Relaxed structures: R-3m SnSb2Te4(0001) on Cmcm KCuO2(010)

6 cells of SnSb2Te4(0001) on 4 of KCuO2(010), with [1-210] along [100]; the film is strained by −0.7% and −4.0% in the plane and +2.9% along its normal. The learned potential PET-MAD placed the film on the substrate, for up to three pairs of terminations. DFT then relaxed up to 6 Å on each side of the interface, with the rest of the substrate held and the rest of the film rigid, and the same atoms of each slab alone.

The interface (32 Cu, 32 K, 64 O, 24 Sb, 12 Sn and 48 Te atoms), relaxed in r2SCAN+rVV10:
212
Lattice="4.301 0 0 0 21.6253 0 0 0 64" pbc="T T F"
K 2.156 1.352 6.675
K 2.156 6.758 6.675
K 2.156 12.165 6.675
K 2.156 17.571 6.675
O 0.006 0.027 7.59
O 0.005 2.677 7.591
O 0.006 5.434 7.59
O 0.005 8.083 7.591
O 0.006 10.84 7.59
O 0.005 13.489 7.591
O 0.006 16.246 7.59
O 0.005 18.896 7.591
Cu 0.003 1.351 8.843
Cu 0.003 4.055 8.771
Cu 0.003 6.758 8.843
Cu 0.003 9.462 8.771
Cu 0.003 12.164 8.843
Cu 0.003 14.868 8.771
Cu 0.003 17.57 8.843
Cu 0.003 20.274 8.771
O 4.3 2.732 10.022
O 0.001 5.377 10.023
O 4.3 8.139 10.022
O 0.001 10.783 10.023
O 4.3 13.545 10.022
O 0.001 16.189 10.023
O 4.3 18.951 10.022
O 0.001 21.596 10.023
K 2.156 4.053 11.108
K 2.156 9.459 11.108
K 2.156 14.865 11.108
K 2.156 20.272 11.108
K 0 1.352 12.274
K 0 6.758 12.274
K 0 12.164 12.274
K 0 17.57 12.274
O 2.151 0.025 13.364
O 2.151 2.678 13.364
O 2.151 5.432 13.364
O 2.151 8.084 13.364
O 2.151 10.838 13.364
O 2.151 13.49 13.364
O 2.151 16.244 13.364
O 2.151 18.897 13.364
Cu 2.151 1.352 14.617
Cu 2.151 4.055 14.557
Cu 2.151 6.758 14.617
Cu 2.151 9.461 14.557
Cu 2.151 12.164 14.617
Cu 2.151 14.867 14.557
Cu 2.151 17.57 14.617
Cu 2.151 20.274 14.557
O 2.151 2.729 15.811
O 2.151 5.381 15.811
O 2.151 8.135 15.811
O 2.151 10.787 15.811
O 2.151 13.541 15.811
O 2.151 16.193 15.811
O 2.151 18.948 15.811
O 2.151 21.6 15.811
K 0 4.055 16.901
K 0 9.461 16.901
K 0 14.867 16.901
K 0 20.274 16.901
K 2.151 1.352 18.069
K 2.151 6.758 18.069
K 2.151 12.164 18.069
K 2.151 17.57 18.069
O 0 0.025 19.159
O 0 2.678 19.159
O 0 5.432 19.159
O 0 8.084 19.159
O 0 10.838 19.159
O 0 13.49 19.159
O 0 16.244 19.159
O 0 18.897 19.159
Cu 0 1.352 20.412
Cu 0 4.055 20.353
Cu 0 6.758 20.412
Cu 0 9.461 20.353
Cu 0 12.164 20.412
Cu 0 14.867 20.353
Cu 0 17.57 20.412
Cu 0 20.274 20.353
O 0 2.729 21.606
O 0 5.381 21.606
O 0 8.135 21.606
O 0 10.787 21.606
O 0 13.541 21.606
O 0 16.193 21.606
O 0 18.948 21.606
O 0 21.6 21.606
K 2.151 4.055 22.696
K 2.151 9.461 22.696
K 2.151 14.867 22.696
K 2.151 20.274 22.696
K 0.057 1.352 23.853
K 0.001 6.759 23.86
K 4.26 12.164 23.86
K 0.009 17.568 23.86
O 2.213 0.029 24.941
O 2.206 2.674 24.943
O 2.19 18.888 24.948
O 2.182 5.439 24.951
O 2.119 8.079 24.955
O 2.103 10.842 24.954
O 2.109 13.485 24.954
O 2.127 16.247 24.954
Cu 2.233 4.054 26.124
Cu 2.083 9.46 26.133
Cu 2.098 14.867 26.133
Cu 2.248 20.272 26.121
Cu 2.242 1.351 26.192
Cu 2.155 6.757 26.207
Cu 2.087 12.164 26.206
Cu 2.169 17.569 26.205
O 2.275 2.729 27.37
O 2.243 5.372 27.377
O 2.08 8.139 27.382
O 2.055 10.783 27.382
O 2.071 13.544 27.383
O 2.101 16.188 27.382
O 2.264 18.955 27.374
O 2.292 21.597 27.368
K 0.117 4.016 28.321
K 4.204 9.483 28.339
K 4.225 14.846 28.346
K 0.137 20.309 28.309
Te 1.239 1.463 31.438
Te 3.405 12.276 31.441
Te 3.367 5.087 31.537
Te 1.288 8.654 31.527
Te 1.281 15.899 31.52
Te 3.361 19.46 31.549
Sb 3.401 0.281 33.172
Sb 1.213 3.85 33.206
Sb 1.247 11.091 33.168
Sb 3.434 14.666 33.201
Sb 3.434 7.486 33.26
Sb 1.216 18.288 33.266
Te 3.39 2.726 35.221
Te 1.26 6.32 35.211
Te 3.407 9.948 35.201
Te 1.258 13.539 35.216
Te 3.388 17.129 35.217
Te 1.24 20.759 35.2
Sn 1.248 1.561 37.153
Sn 3.398 5.165 37.153
Sn 1.248 8.769 37.153
Sn 3.398 12.373 37.153
Sn 1.248 15.977 37.153
Sn 3.398 19.582 37.153
Te 3.399 0.371 39.09
Te 1.248 3.975 39.09
Te 3.399 7.579 39.09
Te 1.248 11.183 39.09
Te 3.399 14.788 39.09
Te 1.248 18.392 39.09
Sb 3.398 2.781 41.114
Sb 1.247 6.386 41.114
Sb 3.398 9.99 41.114
Sb 1.247 13.594 41.114
Sb 3.398 17.198 41.114
Sb 1.247 20.802 41.114
Te 1.25 1.599 42.818
Te 3.4 5.203 42.818
Te 1.25 8.807 42.818
Te 3.4 12.412 42.818
Te 1.25 16.016 42.818
Te 3.4 19.62 42.818
Te 3.398 0.316 45.993
Te 1.247 3.92 45.993
Te 3.398 7.525 45.993
Te 1.247 11.129 45.993
Te 3.398 14.733 45.993
Te 1.247 18.337 45.993
Sb 3.396 2.742 47.702
Sb 1.245 6.346 47.702
Sb 3.396 9.95 47.702
Sb 1.245 13.554 47.702
Sb 3.396 17.159 47.702
Sb 1.245 20.763 47.702
Te 1.248 1.545 49.729
Te 3.398 5.149 49.729
Te 1.248 8.754 49.729
Te 3.398 12.358 49.729
Te 1.248 15.962 49.729
Te 3.398 19.566 49.729
Sn 3.398 0.359 51.665
Sn 1.248 3.963 51.665
Sn 3.398 7.568 51.665
Sn 1.248 11.172 51.665
Sn 3.398 14.776 51.665
Sn 1.248 18.38 51.665
Te 3.397 2.802 53.593
Te 1.246 6.406 53.593
Te 3.397 10.01 53.593
Te 1.246 13.614 53.593
Te 3.397 17.218 53.593
Te 1.246 20.823 53.593
Sb 1.25 1.638 55.614
Sb 3.401 5.242 55.614
Sb 1.25 8.846 55.614
Sb 3.401 12.45 55.614
Sb 1.25 16.055 55.614
Sb 3.401 19.659 55.614
Te 3.402 0.461 57.323
Te 1.252 4.066 57.323
Te 3.402 7.67 57.323
Te 1.252 11.274 57.323
Te 3.402 14.878 57.323
Te 1.252 18.483 57.323

The strained slab of R-3m SnSb2Te4(0001) alone (24 Sb, 12 Sn and 48 Te atoms), relaxed in r2SCAN+rVV10:
84
Lattice="4.301 0 0 0 21.6253 0 0 0 40.32" pbc="T T F"
Te 1.249 1.465 7.256
Te 3.4 5.066 7.256
Te 1.251 8.671 7.257
Te 3.401 12.275 7.258
Te 1.25 15.879 7.259
Te 3.401 19.485 7.26
Sb 3.4 0.264 8.961
Sb 1.249 3.868 8.961
Sb 3.401 7.469 8.961
Sb 1.251 11.074 8.962
Sb 3.4 14.679 8.962
Sb 1.25 18.283 8.963
Te 3.4 2.727 10.972
Te 1.25 6.33 10.972
Te 3.401 9.934 10.972
Te 1.25 13.539 10.973
Te 3.401 17.143 10.973
Te 1.25 20.748 10.972
Sn 1.25 1.556 12.907
Sn 3.4 5.16 12.907
Sn 1.25 8.765 12.907
Sn 3.4 12.369 12.907
Sn 1.25 15.973 12.907
Sn 3.4 19.577 12.907
Te 3.401 0.366 14.844
Te 1.25 3.97 14.844
Te 3.401 7.575 14.844
Te 1.25 11.179 14.844
Te 3.401 14.783 14.844
Te 1.25 18.387 14.844
Sb 3.4 2.777 16.868
Sb 1.249 6.381 16.868
Sb 3.4 9.985 16.868
Sb 1.249 13.59 16.868
Sb 3.4 17.194 16.868
Sb 1.249 20.798 16.868
Te 1.252 1.595 18.572
Te 3.402 5.199 18.572
Te 1.252 8.803 18.572
Te 3.402 12.407 18.572
Te 1.252 16.012 18.572
Te 3.402 19.616 18.572
Te 3.4 0.312 21.747
Te 1.249 3.916 21.747
Te 3.4 7.52 21.747
Te 1.249 11.124 21.747
Te 3.4 14.729 21.747
Te 1.249 18.333 21.747
Sb 3.398 2.738 23.456
Sb 1.247 6.342 23.456
Sb 3.398 9.946 23.456
Sb 1.247 13.55 23.456
Sb 3.398 17.154 23.456
Sb 1.247 20.759 23.456
Te 1.25 1.541 25.483
Te 3.4 5.145 25.483
Te 1.25 8.749 25.483
Te 3.4 12.354 25.483
Te 1.25 15.958 25.483
Te 3.4 19.562 25.483
Sn 3.4 0.355 27.419
Sn 1.25 3.959 27.419
Sn 3.4 7.563 27.419
Sn 1.25 11.168 27.419
Sn 3.4 14.772 27.419
Sn 1.25 18.376 27.419
Te 3.399 2.797 29.347
Te 1.248 6.402 29.347
Te 3.399 10.006 29.347
Te 1.248 13.61 29.347
Te 3.399 17.214 29.347
Te 1.248 20.818 29.347
Sb 1.252 1.633 31.368
Sb 3.403 5.238 31.368
Sb 1.252 8.842 31.368
Sb 3.403 12.446 31.368
Sb 1.252 16.05 31.368
Sb 3.403 19.654 31.368
Te 3.404 0.457 33.077
Te 1.254 4.061 33.077
Te 3.404 7.665 33.077
Te 1.254 11.27 33.077
Te 3.404 14.874 33.077
Te 1.254 18.478 33.077
